Relaxed surfaces of BaCu2O4 (Cmmm)

Miller indices refer to the conventional cell with roughly a = 5.3 Å, b = 7.1 Å, c = 5.8 Å. A slab's termination, or an adsorbate's site, needn't be the most stable one. Unless it was free, the lattice is the bulk crystal's, which may come from another functional.

A (201) slab (10 Ba, 20 Cu and 40 O atoms), relaxed in r2SCAN:
70
Lattice="7.287 0 0 0.3835 12.3922 0 0 0 27.9283" pbc="T T F"
O 1.023 2.068 8.625
O 6.134 5.974 8.625
O 4.858 8.265 8.625
O 2.683 12.17 8.625
Cu 2.752 1.531 8.805
Cu 6.587 7.727 8.805
Ba 3.523 6.02 9.35
Ba 7.358 12.216 9.35
O 4.312 0.778 9.52
O 2.933 3.254 9.519
O 0.861 6.974 9.52
O 6.768 9.45 9.519
Cu 1.317 2.784 10.262
Cu 6.898 5.848 10.262
Cu 5.152 8.98 10.262
Cu 3.446 12.044 10.262
O 7.134 1.999 11.023
O 5.457 5.011 11.023
O 3.683 8.195 11.023
O 2.005 11.207 11.023
Ba 4.499 2.505 11.655
Ba 1.047 8.701 11.655
O 1.799 3.184 11.983
O 0.203 6.048 11.983
O 5.634 9.38 11.983
O 4.038 12.244 11.983
Cu 0.421 2.257 12.729
Cu 5.977 5.365 12.729
Cu 4.256 8.453 12.729
Cu 2.525 11.561 12.729
O 6.268 1.439 13.484
O 4.523 4.571 13.484
O 2.816 7.635 13.484
O 1.071 10.767 13.484
Ba 1.875 5.104 13.964
Ba 5.71 11.3 13.964
O 0.934 2.572 14.444
O 6.514 5.637 14.444
O 4.769 8.769 14.444
O 3.062 11.833 14.444
Cu 6.781 1.755 15.199
Cu 5.06 4.843 15.199
Cu 3.329 7.951 15.199
Cu 1.608 11.039 15.199
O 5.403 0.828 15.945
O 3.547 4.16 15.945
O 1.951 7.024 15.945
O 7.382 10.356 15.945
Ba 2.703 1.507 16.274
Ba 6.538 7.703 16.274
O 0.067 2.013 16.906
O 5.58 5.196 16.906
O 3.902 8.209 16.906
O 2.128 11.393 16.906
Cu 5.884 1.227 17.666
Cu 4.139 4.36 17.666
Cu 2.433 7.424 17.666
Cu 0.687 10.556 17.666
O 4.269 0.758 18.409
O 2.889 3.234 18.409
O 0.817 6.954 18.409
O 6.724 9.43 18.409
Ba 0.227 4.188 18.578
Ba 4.062 10.384 18.578
Cu 4.45 2.481 19.123
Cu 0.998 8.677 19.123
O 6.179 1.943 19.303
O 4.902 4.234 19.303
O 2.727 8.139 19.303
O 1.45 10.43 19.303
